Relaxed structures: Fd-3m Mg2GeO4(110) on Fd-3m ZnGa2O4(110)

1 cell of Mg2GeO4(110) on 1 of ZnGa2O4(110), with [1-10] along [1-10]; the film is strained by +1.2% and +1.2% in the plane and −0.4% along its normal. The learned potential PET-MAD placed the film on the substrate, for up to three pairs of terminations. DFT then relaxed up to 6 Å on each side of the interface, with the rest of the substrate held and the rest of the film rigid, and the same atoms of each slab alone.

The interface (28 Ga, 14 Ge, 28 Mg, 112 O and 14 Zn atoms), relaxed in r2SCAN+rVV10:
196
Lattice="5.8848 0 0 0 8.3223 0 0 0 56" pbc="T T F"
O 2.953 4.869 7.471
O 2.944 1.288 7.851
Ga 2.947 3.179 7.894
Zn 2.944 6.181 8.865
O 1.551 2.928 9.221
O 4.336 2.924 9.226
O 1.428 7.407 9.175
O 4.459 7.407 9.176
Ga 1.605 0.915 9.253
Ga 4.281 0.913 9.256
Zn 0 3.943 9.478
O 0.002 0.962 10.36
Ga 0.002 7.223 10.433
O 2.943 1.165 10.625
Ga 2.942 3.124 10.706
O 2.942 5.07 10.736
O 0.001 5.299 10.748
Zn 0 2.032 12.071
O 1.576 3.222 12.107
O 4.307 3.221 12.108
Ga 1.485 5.237 12.089
Ga 4.399 5.237 12.088
O 1.31 7.183 12.073
O 4.574 7.184 12.074
Zn 2.942 8.228 12.147
O 2.942 5.106 13.418
O 0 5.296 13.418
Ga 2.942 3.121 13.552
Ga 0 7.282 13.552
O 0 0.945 13.686
O 2.942 1.135 13.686
Ga 1.471 1.04 15.023
Ga 4.414 1.04 15.023
O 1.605 3.026 15.023
O 4.279 3.026 15.023
Zn 0 4.161 15.023
Zn 2.942 6.242 15.023
O 1.337 7.377 15.023
O 4.548 7.377 15.023
O 0 0.945 16.36
O 2.942 1.135 16.36
Ga 2.942 3.121 16.494
Ga 0 7.282 16.494
O 2.942 5.106 16.628
O 0 5.296 16.628
Zn 2.942 0 17.965
Zn 0 2.081 17.965
O 1.605 3.216 17.965
O 4.279 3.216 17.965
Ga 1.471 5.202 17.965
Ga 4.414 5.202 17.965
O 1.337 7.187 17.965
O 4.548 7.187 17.965
O 2.942 5.106 19.302
O 0 5.296 19.302
Ga 2.942 3.121 19.437
Ga 0 7.282 19.437
O 0 0.945 19.571
O 2.942 1.135 19.571
Ga 1.471 1.04 20.908
Ga 4.414 1.04 20.908
O 1.605 3.026 20.908
O 4.279 3.026 20.908
Zn 0 4.161 20.908
Zn 2.942 6.242 20.908
O 1.337 7.377 20.908
O 4.548 7.377 20.908
O 0 0.945 22.245
O 2.942 1.135 22.245
Ga 2.942 3.121 22.379
Ga 0 7.282 22.379
O 2.942 5.106 22.513
O 0 5.296 22.513
Zn 0 2.078 23.844
O 1.605 3.211 23.846
O 4.279 3.212 23.847
Ga 1.471 5.206 23.838
Ga 4.413 5.206 23.838
O 1.334 7.194 23.841
O 4.55 7.194 23.841
Zn 2.942 0.007 23.864
O 2.942 5.083 25.164
O 0 5.306 25.163
Ga 2.942 3.094 25.306
Ga 0 7.309 25.324
O 5.884 0.995 25.488
O 2.942 1.131 25.493
Zn 5.884 4.101 26.673
Zn 2.942 6.315 26.662
O 1.355 7.406 26.732
O 4.529 7.406 26.731
Ga 1.459 1.024 26.819
Ga 4.425 1.024 26.819
O 1.624 3.023 26.794
O 4.259 3.023 26.794
Ga 2.942 3.308 28.228
Mg 5.884 7.048 28.227
O 5.884 0.896 28.25
O 2.941 1.246 28.272
O 2.941 5.218 28.347
O 5.884 5.079 28.351
Mg 1.467 0.996 29.729
Mg 4.416 0.996 29.729
O 1.497 3.094 29.716
O 4.386 3.094 29.716
O 1.483 7.248 29.738
O 4.399 7.248 29.738
Ge 5.884 4.102 29.771
Ge 2.941 6.234 29.797
O 2.941 0.992 31.198
O 5.883 1.027 31.188
Mg 2.941 3.06 31.194
O 2.941 5.15 31.213
O 5.884 5.152 31.211
Mg 5.884 7.253 31.17
Ge 5.883 2.048 32.647
O 1.463 3.073 32.638
O 4.419 3.073 32.638
Mg 1.47 5.162 32.643
Mg 4.412 5.162 32.643
O 4.408 7.25 32.637
O 1.475 7.25 32.638
Ge 2.942 8.274 32.642
O 2.942 0.983 34.102
O 5.883 1.016 34.101
Mg 2.94 3.08 34.089
O 5.884 5.144 34.077
O 2.941 5.177 34.076
Mg -0.001 7.241 34.09
Mg 1.47 0.999 35.536
Mg 4.412 1 35.537
O 1.475 3.099 35.537
O 4.407 3.101 35.535
Ge -0.001 4.114 35.537
Ge 2.941 6.207 35.536
O 1.465 7.22 35.538
O 4.417 7.221 35.536
O 2.942 0.983 36.972
O 5.883 1.016 36.971
Mg 2.942 3.08 36.984
O 0 5.144 36.996
O 2.94 5.177 36.996
Mg 5.882 7.241 36.983
Ge 5.883 2.046 38.431
O 1.474 3.06 38.431
O 4.407 3.059 38.432
Mg 1.47 5.161 38.431
Mg 4.413 5.16 38.431
O 1.465 7.263 38.429
O 4.417 7.26 38.431
Ge 2.942 8.275 38.431
O 2.942 0.983 39.891
O 5.883 1.016 39.89
Mg 2.94 3.08 39.878
O 5.884 5.144 39.866
O 2.941 5.177 39.865
Mg -0.001 7.241 39.879
Mg 1.47 0.999 41.325
Mg 4.412 1 41.326
O 1.475 3.099 41.326
O 4.407 3.101 41.324
Ge -0.001 4.114 41.326
Ge 2.941 6.207 41.325
O 1.465 7.22 41.327
O 4.417 7.221 41.325
O 2.942 0.983 42.761
O 5.883 1.016 42.76
Mg 2.942 3.08 42.773
O 0 5.144 42.785
O 2.94 5.177 42.785
Mg 5.882 7.241 42.772
Ge 2.94 0.006 44.236
Ge 5.883 2.064 44.214
O 1.48 3.056 44.209
O 4.402 3.057 44.209
Mg 1.434 5.107 44.204
Mg 4.448 5.107 44.204
O 1.513 7.242 44.263
O 4.366 7.24 44.264
O 5.882 0.969 45.599
O 2.941 5.112 45.6
O 5.883 5.21 45.654
Mg 5.882 7.262 45.661
O 2.941 0.95 45.771
Mg 2.941 3.07 45.815
Ge 2.945 6.432 46.679
Mg 1.324 1.122 47.147
O 1.42 3.076 47.073
O 4.46 3.079 47.075
Mg 4.561 1.124 47.152
Ge 5.883 4.11 47.175
O 1.525 7.241 47.154
O 4.362 7.244 47.155
O 0.002 0.593 48.446
O 5.884 5.15 48.537
Mg 0.002 7.025 48.513

The strained slab of Fd-3m Mg2GeO4(110) alone (14 Ge, 28 Mg and 56 O atoms), relaxed in r2SCAN+rVV10:
98
Lattice="5.8848 0 0 0 8.3223 0 0 0 33.6" pbc="T T F"
O 0 5.149 6.688
Mg 0 7.031 6.689
O 0 0.603 6.786
Mg 1.324 1.129 8.074
Mg 4.56 1.129 8.073
Ge -0.001 4.115 8.054
O 1.525 7.236 8.075
O 4.36 7.236 8.074
O 1.423 3.082 8.156
O 4.461 3.082 8.156
Ge 2.942 6.425 8.543
Mg 2.942 3.072 9.418
O 2.942 0.955 9.465
O 5.884 0.974 9.627
O 2.942 5.114 9.635
O 5.884 5.208 9.579
Mg 0 7.26 9.555
Ge 2.942 0.004 10.995
Ge 5.883 2.064 11.017
O 1.478 3.057 11.021
O 4.404 3.058 11.021
Mg 1.435 5.111 11.026
Mg 4.448 5.111 11.026
O 1.51 7.246 10.971
O 4.374 7.245 10.971
O 0 5.145 12.446
O 2.941 5.178 12.445
O 2.943 0.984 12.471
O 5.883 1.016 12.47
Mg 2.941 3.081 12.457
Mg 0 7.242 12.459
Mg 1.471 1 13.905
Mg 4.413 1.001 13.905
O 1.475 3.1 13.905
O 4.408 3.102 13.904
Ge 0 4.115 13.906
Ge 2.941 6.208 13.905
O 1.466 7.221 13.907
O 4.417 7.222 13.905
O 2.942 0.984 15.341
O 5.884 1.017 15.34
Mg 2.942 3.081 15.353
O 0 5.145 15.365
O 2.941 5.178 15.364
Mg 5.883 7.242 15.352
Ge 5.884 2.047 16.799
O 1.475 3.061 16.799
O 4.408 3.06 16.801
Mg 1.47 5.162 16.8
Mg 4.413 5.161 16.799
O 1.466 7.263 16.798
O 4.418 7.261 16.8
Ge 2.942 8.276 16.8
Mg 2.941 3.081 18.246
O 0 5.145 18.235
O 2.941 5.178 18.234
Mg 0 7.242 18.248
O 2.943 0.984 18.26
O 5.883 1.016 18.259
Mg 1.471 1 19.694
Mg 4.413 1.001 19.694
O 1.475 3.1 19.694
O 4.408 3.102 19.693
Ge 0 4.115 19.695
Ge 2.941 6.208 19.694
O 1.466 7.221 19.696
O 4.417 7.222 19.694
O 2.942 0.984 21.13
O 5.884 1.017 21.128
Mg 2.942 3.081 21.142
Mg 5.883 7.242 21.141
O 0 5.145 21.154
O 2.941 5.178 21.153
Ge 2.94 0.007 22.604
Ge 5.883 2.065 22.583
O 1.48 3.057 22.577
O 4.403 3.058 22.578
Mg 1.434 5.108 22.573
Mg 4.449 5.108 22.572
O 1.513 7.243 22.632
O 4.367 7.241 22.633
O 5.882 0.97 23.968
O 2.941 5.113 23.968
O 5.884 5.211 24.023
Mg 5.883 7.263 24.029
O 2.942 0.951 24.14
Mg 2.941 3.071 24.184
Ge 2.945 6.433 25.048
O 1.42 3.077 25.442
O 4.46 3.079 25.443
Mg 1.325 1.123 25.516
Mg 4.562 1.125 25.521
Ge 5.884 4.111 25.544
O 1.525 7.242 25.522
O 4.363 7.245 25.524
O 0.003 0.594 26.814
O 5.884 5.151 26.906
Mg 0.003 7.026 26.882
